Relaxed point defects in HfZr3Al2Fe6 (R3m)

Each is one defect in a periodic cell, named by the atoms that it adds and removes. Nearby atoms may have rearranged, and its site needn't be the most stable one. Unless it was free, the lattice is the bulk crystal's, which may come from another functional.

One Hf vacancy (Al16Fe48Hf7Zr24, net moment 1.5 μB), relaxed in r2SCAN:
95
Lattice="5.03 -8.7122 0 -10.06 0 0 20.1199 -11.6162 -16.6544" pbc="T T T"
Zr 17.601 -18.878 -16.086
Zr 22.638 -18.878 -16.086
Zr 15.09 -14.52 -16.119
Zr 20.12 -14.516 -16.086
Fe 15.09 -18.856 -14.643
Fe 11.327 -16.693 -14.565
Fe 13.83 -16.696 -14.581
Fe 16.349 -16.696 -14.581
Fe 18.852 -16.693 -14.565
Fe 12.576 -14.523 -14.581
Fe 17.603 -14.523 -14.581
Fe 11.334 -12.352 -14.643
Fe 18.845 -12.352 -14.643
Fe 13.835 -12.342 -14.581
Fe 16.344 -12.342 -14.581
Fe 15.09 -10.176 -14.565
Zr 15.09 -14.52 -13.065
Zr 10.06 -14.346 -12.981
Zr 7.696 -10.252 -12.981
Zr 12.423 -10.252 -12.981
Al 15.09 -17.397 -12.49
Al 20.12 -17.424 -12.508
Al 12.598 -13.082 -12.49
Al 17.581 -13.082 -12.49
Hf 12.559 -15.981 -11.954
Hf 17.62 -15.981 -11.954
Hf 15.09 -11.598 -11.954
Fe 10.06 -15.975 -10.416
Fe 15.09 -15.955 -10.421
Fe 8.756 -13.847 -10.412
Fe 11.363 -13.847 -10.412
Fe 13.847 -13.803 -10.421
Fe 16.332 -13.803 -10.421
Fe 7.476 -11.63 -10.412
Fe 12.643 -11.63 -10.412
Fe 6.285 -9.437 -10.416
Fe 8.779 -9.372 -10.412
Fe 11.34 -9.372 -10.412
Fe 13.835 -9.437 -10.416
Zr 10.06 -11.616 -9.244
Zr 5.03 -11.618 -8.874
Zr 2.513 -7.259 -8.874
Zr 7.546 -7.259 -8.874
Al 10.06 -14.508 -8.35
Al 7.555 -10.17 -8.35
Al 12.564 -10.17 -8.35
Al 15.09 -14.52 -8.332
Zr 7.586 -13.044 -7.798
Zr 12.533 -13.044 -7.798
Zr 10.06 -8.76 -7.798
Zr 5.03 -8.712 -7.792
Fe 5.03 -13.071 -6.264
Fe 10.06 -13.061 -6.277
Fe 3.767 -10.888 -6.266
Fe 6.292 -10.888 -6.266
Fe 8.808 -10.894 -6.277
Fe 11.311 -10.894 -6.277
Fe 2.514 -8.718 -6.266
Fe 7.545 -8.718 -6.266
Fe 1.255 -6.533 -6.264
Fe 3.777 -6.531 -6.266
Fe 6.282 -6.531 -6.266
Fe 8.804 -6.533 -6.264
Zr 0 -8.711 -4.738
Zr 5.03 -8.712 -4.728
Zr -2.514 -4.357 -4.738
Zr 2.513 -4.357 -4.738
Al 5.03 -11.619 -4.177
Al 10.06 -11.616 -4.181
Al 2.512 -7.259 -4.177
Al 7.547 -7.259 -4.177
Hf 2.512 -10.166 -3.626
Hf 7.547 -10.166 -3.626
Hf 0 -5.808 -3.608
Hf 5.03 -5.805 -3.626
Fe 0 -10.163 -2.1
Fe 5.03 -10.169 -2.097
Fe -1.258 -7.986 -2.092
Fe 1.258 -7.986 -2.092
Fe 3.768 -7.984 -2.097
Fe 6.291 -7.984 -2.097
Fe -2.515 -5.809 -2.092
Fe 2.515 -5.809 -2.092
Fe -3.772 -3.631 -2.1
Fe -1.258 -3.63 -2.092
Fe 1.257 -3.63 -2.092
Fe 3.771 -3.631 -2.1
Zr -5.03 -5.8 -0.582
Zr 0 -5.808 -0.555
Zr -7.538 -1.456 -0.582
Zr -2.522 -1.456 -0.582
Al 0 -8.712 -0.011
Al 5.03 -8.712 -0.04
Al -2.515 -4.356 -0.011
Al 2.514 -4.356 -0.011

One Zr vacancy (Al16Fe48Hf8Zr23, net moment 0.8 μB), relaxed in r2SCAN:
95
Lattice="5.03 -8.7122 0 -10.06 0 0 20.1199 -11.6162 -16.6544" pbc="T T T"
Al 20.12 -20.313 -16.64
Al 17.619 -15.98 -16.64
Al 22.621 -15.98 -16.64
Zr 17.589 -18.885 -16.135
Zr 22.65 -18.885 -16.135
Zr 20.12 -14.502 -16.135
Fe 15.09 -18.872 -14.578
Fe 20.12 -18.861 -14.573
Fe 13.786 -16.739 -14.561
Fe 16.394 -16.739 -14.561
Fe 18.875 -16.706 -14.573
Fe 21.364 -16.706 -14.573
Fe 12.516 -14.541 -14.561
Fe 17.664 -14.541 -14.561
Fe 11.321 -12.344 -14.578
Fe 13.821 -12.281 -14.561
Fe 16.359 -12.281 -14.561
Fe 18.859 -12.344 -14.578
Zr 15.09 -14.52 -13.362
Zr 10.06 -14.522 -13.039
Zr 7.544 -10.164 -13.039
Zr 12.576 -10.164 -13.039
Al 15.09 -17.41 -12.496
Al 12.587 -13.075 -12.496
Al 17.593 -13.075 -12.496
Al 5.03 -8.712 -12.479
Hf 12.607 -15.954 -11.941
Hf 17.573 -15.954 -11.941
Hf 15.09 -11.653 -11.941
Hf 10.06 -11.616 -11.939
Fe 10.06 -15.971 -10.411
Fe 15.09 -15.969 -10.422
Fe 8.8 -13.794 -10.412
Fe 11.32 -13.794 -10.412
Fe 13.835 -13.796 -10.422
Fe 16.345 -13.796 -10.422
Fe 7.544 -11.618 -10.412
Fe 12.576 -11.618 -10.412
Fe 6.289 -9.439 -10.411
Fe 8.804 -9.436 -10.412
Fe 11.316 -9.436 -10.412
Fe 13.831 -9.439 -10.411
Zr 5.03 -11.621 -8.889
Zr 10.06 -11.616 -8.888
Zr 2.511 -7.258 -8.889
Zr 7.549 -7.258 -8.889
Al 15.09 -14.52 -8.335
Al 7.544 -10.164 -8.328
Al 12.576 -10.164 -8.328
Al 5.03 -5.809 -8.328
Zr 7.545 -13.068 -7.778
Zr 12.575 -13.068 -7.778
Zr 5.03 -8.712 -7.768
Zr 10.06 -8.713 -7.778
Fe 3.769 -10.888 -6.24
Fe 6.291 -10.888 -6.24
Fe 8.8 -10.889 -6.249
Fe 11.32 -10.889 -6.249
Fe 2.515 -8.716 -6.24
Fe 7.545 -8.716 -6.24
Fe -1.255 -6.533 -6.245
Fe 1.255 -6.533 -6.245
Fe 3.776 -6.532 -6.24
Fe 6.284 -6.532 -6.24
Fe 0 -4.359 -6.245
Fe 5.03 -4.358 -6.249
Zr 0 -8.713 -4.713
Zr 5.03 -8.712 -4.693
Zr -2.515 -4.356 -4.713
Zr 2.515 -4.356 -4.713
Al 10.06 -11.616 -4.171
Al -2.515 -7.26 -4.152
Al 2.515 -7.26 -4.152
Al 0 -2.904 -4.152
Hf 2.513 -10.166 -3.551
Hf 7.547 -10.166 -3.551
Hf 0 -5.808 -3.589
Hf 5.03 -5.805 -3.551
Fe 0 -10.149 -2.118
Fe -3.768 -7.983 -2.059
Fe -1.257 -7.988 -2.067
Fe 1.257 -7.988 -2.067
Fe 3.768 -7.983 -2.059
Fe -2.516 -5.807 -2.067
Fe 2.516 -5.807 -2.067
Fe -3.759 -3.638 -2.118
Fe -1.26 -3.63 -2.067
Fe 1.26 -3.63 -2.067
Fe 3.759 -3.638 -2.118
Fe 0 -1.457 -2.059
Zr 0 -5.808 -0.535
Zr -5.03 -5.624 -0.469
Zr -7.386 -1.544 -0.469
Zr -2.674 -1.544 -0.469
Al 5.03 -8.712 -0.007

One Fe vacancy (Al16Fe47Hf8Zr24, net moment 0.7 μB), relaxed in r2SCAN:
95
Lattice="5.03 -8.7122 0 -10.06 0 0 20.1199 -11.6162 -16.6544" pbc="T T T"
Zr 17.626 -18.888 -16.097
Zr 22.663 -18.854 -16.115
Zr 15.085 -14.556 -16.115
Zr 20.111 -14.515 -16.111
Fe 13.834 -16.699 -14.58
Fe 16.357 -16.695 -14.57
Fe 18.864 -16.696 -14.576
Fe 21.381 -16.703 -14.574
Fe 12.581 -14.521 -14.574
Fe 17.592 -14.536 -14.571
Fe 13.858 -12.365 -14.568
Fe 8.81 -12.323 -14.571
Fe 11.316 -12.345 -14.576
Fe 10.062 -10.175 -14.57
Fe 15.123 -10.175 -14.568
Zr 10.04 -14.509 -13.045
Zr 15.062 -14.529 -13.03
Zr 12.581 -10.167 -13.038
Zr 7.538 -10.136 -13.03
Al 15.083 -17.421 -12.488
Al 12.564 -13.066 -12.48
Al 17.589 -13.059 -12.487
Al 5.023 -8.704 -12.48
Hf 12.562 -15.965 -11.922
Hf 17.591 -15.963 -11.927
Hf 10.045 -11.609 -11.927
Hf 15.051 -11.594 -11.847
Fe 10.049 -15.964 -10.406
Fe 15.083 -15.962 -10.415
Fe 8.796 -13.791 -10.396
Fe 11.305 -13.789 -10.406
Fe 13.815 -13.792 -10.391
Fe 16.336 -13.783 -10.409
Fe 7.53 -11.612 -10.409
Fe 12.563 -11.612 -10.402
Fe 6.277 -9.425 -10.391
Fe 8.79 -9.437 -10.415
Fe 11.307 -9.432 -10.407
Fe 13.823 -9.43 -10.402
Zr 10.052 -11.613 -8.884
Zr 2.508 -7.255 -8.884
Zr 7.54 -7.257 -8.879
Zr 5.027 -11.615 -8.844
Al 10.057 -14.518 -8.327
Al 7.543 -10.162 -8.327
Al 12.569 -10.161 -8.327
Al 10.057 -5.808 -8.327
Zr 7.548 -13.07 -7.775
Zr 12.568 -13.069 -7.778
Zr 5.027 -8.706 -7.778
Zr 10.057 -8.71 -7.784
Fe 3.768 -10.888 -6.247
Fe 6.293 -10.888 -6.244
Fe 8.799 -10.889 -6.248
Fe 11.318 -10.889 -6.25
Fe 2.514 -8.713 -6.25
Fe 7.545 -8.714 -6.247
Fe 1.254 -6.532 -6.248
Fe 3.774 -6.531 -6.247
Fe 6.283 -6.532 -6.248
Fe 8.804 -6.533 -6.247
Fe 0.001 -4.362 -6.244
Fe 5.028 -4.358 -6.247
Zr -0.002 -8.711 -4.72
Zr 5.035 -8.712 -4.721
Zr -2.512 -4.361 -4.721
Zr 2.517 -4.357 -4.716
Al -2.514 -7.261 -4.162
Al 2.515 -7.26 -4.163
Al 0.003 -2.906 -4.163
Al 5.03 -2.904 -4.163
Hf 2.518 -10.166 -3.645
Hf 7.549 -10.167 -3.598
Hf 0.004 -5.81 -3.598
Hf 5.033 -5.81 -3.603
Fe 5.038 -10.165 -2.088
Fe -3.761 -7.991 -2.081
Fe -1.249 -7.991 -2.087
Fe 1.269 -7.993 -2.078
Fe 3.786 -7.986 -2.094
Fe -2.505 -5.815 -2.081
Fe 2.522 -5.814 -2.079
Fe -6.279 -3.633 -2.079
Fe -3.766 -3.642 -2.094
Fe -1.252 -3.637 -2.088
Fe 1.26 -3.632 -2.08
Fe -5.018 -1.459 -2.078
Zr -5.014 -5.817 -0.558
Zr 0.011 -5.821 -0.551
Zr -7.528 -1.455 -0.551
Zr -2.474 -1.476 -0.647
Al 5.038 -8.711 -0.011
Al -2.512 -4.363 -0.011
Al 2.52 -4.359 -0.005
Al -5.008 -0.013 -0.005

One Al vacancy (Al15Fe48Hf8Zr24, net moment 0.1 μB), relaxed in r2SCAN:
95
Lattice="5.03 -8.7122 0 -10.06 0 0 20.1199 -11.6162 -16.6544" pbc="T T T"
Zr 17.606 -18.876 -16.107
Zr 22.634 -18.876 -16.107
Zr 15.09 -14.52 -16.134
Zr 20.12 -14.521 -16.107
Fe 13.833 -16.697 -14.589
Fe 16.347 -16.697 -14.589
Fe 18.859 -16.697 -14.578
Fe 21.381 -16.697 -14.578
Fe 12.576 -14.521 -14.589
Fe 17.603 -14.521 -14.589
Fe 8.807 -12.34 -14.574
Fe 11.313 -12.34 -14.574
Fe 13.834 -12.343 -14.589
Fe 16.346 -12.343 -14.589
Fe 10.06 -10.169 -14.574
Fe 15.09 -10.168 -14.578
Zr 15.09 -14.52 -13.064
Zr 10.06 -14.518 -13.042
Zr 7.547 -10.165 -13.042
Zr 12.573 -10.165 -13.042
Al 7.545 -13.068 -12.489
Al 12.575 -13.068 -12.489
Al 5.03 -8.712 -12.489
Al 10.06 -8.712 -12.489
Hf 12.577 -15.971 -11.93
Hf 17.603 -15.971 -11.93
Hf 10.06 -11.616 -11.909
Hf 15.09 -11.618 -11.93
Fe 15.09 -15.97 -10.409
Fe 8.801 -13.791 -10.395
Fe 11.319 -13.791 -10.395
Fe 13.834 -13.795 -10.409
Fe 16.346 -13.795 -10.409
Fe 7.547 -11.619 -10.395
Fe 12.573 -11.619 -10.395
Fe 3.772 -9.438 -10.405
Fe 6.288 -9.438 -10.405
Fe 8.806 -9.438 -10.395
Fe 11.314 -9.438 -10.395
Fe 5.03 -7.26 -10.405
Zr 5.03 -11.616 -8.88
Zr 10.06 -11.616 -8.853
Zr 2.515 -7.26 -8.88
Zr 7.545 -7.26 -8.88
Al 15.09 -14.52 -8.33
Al 2.517 -10.163 -8.317
Al 7.543 -10.163 -8.317
Al 5.03 -5.811 -8.317
Zr 7.536 -13.073 -7.761
Zr 12.583 -13.073 -7.761
Zr 5.03 -8.712 -7.777
Zr 10.06 -8.702 -7.761
Fe 1.252 -10.893 -6.185
Fe 3.767 -10.891 -6.241
Fe 6.293 -10.891 -6.241
Fe 8.808 -10.893 -6.185
Fe 2.512 -8.717 -6.241
Fe 7.548 -8.717 -6.241
Fe -1.254 -6.532 -6.244
Fe 1.254 -6.532 -6.244
Fe 3.775 -6.529 -6.241
Fe 6.285 -6.529 -6.241
Fe 0 -4.36 -6.244
Fe 5.03 -4.35 -6.185
Zr 0 -8.718 -4.7
Zr 5.03 -8.712 -4.719
Zr -2.52 -4.353 -4.7
Zr 2.52 -4.353 -4.7
Al -2.513 -7.259 -4.162
Al 2.513 -7.259 -4.162
Al 0 -2.906 -4.162
Hf 2.529 -10.156 -3.613
Hf 7.531 -10.156 -3.613
Hf 0 -5.808 -3.607
Hf 5.03 -5.825 -3.613
Fe 0 -10.175 -2.148
Fe 5.03 -10.164 -2.083
Fe -1.259 -7.989 -2.087
Fe 1.259 -7.989 -2.087
Fe 3.773 -7.986 -2.083
Fe 6.287 -7.986 -2.083
Fe -2.518 -5.808 -2.087
Fe 2.518 -5.808 -2.087
Fe -3.782 -3.625 -2.148
Fe -1.259 -3.627 -2.087
Fe 1.259 -3.627 -2.087
Fe 3.782 -3.625 -2.148
Zr -5.03 -5.818 -0.571
Zr 0 -5.808 -0.56
Zr -7.554 -1.447 -0.571
Zr -2.506 -1.447 -0.571
Al 0 -8.71 -0.016
Al 5.03 -8.712 -0.002
Al -2.513 -4.357 -0.016
Al 2.513 -4.357 -0.016
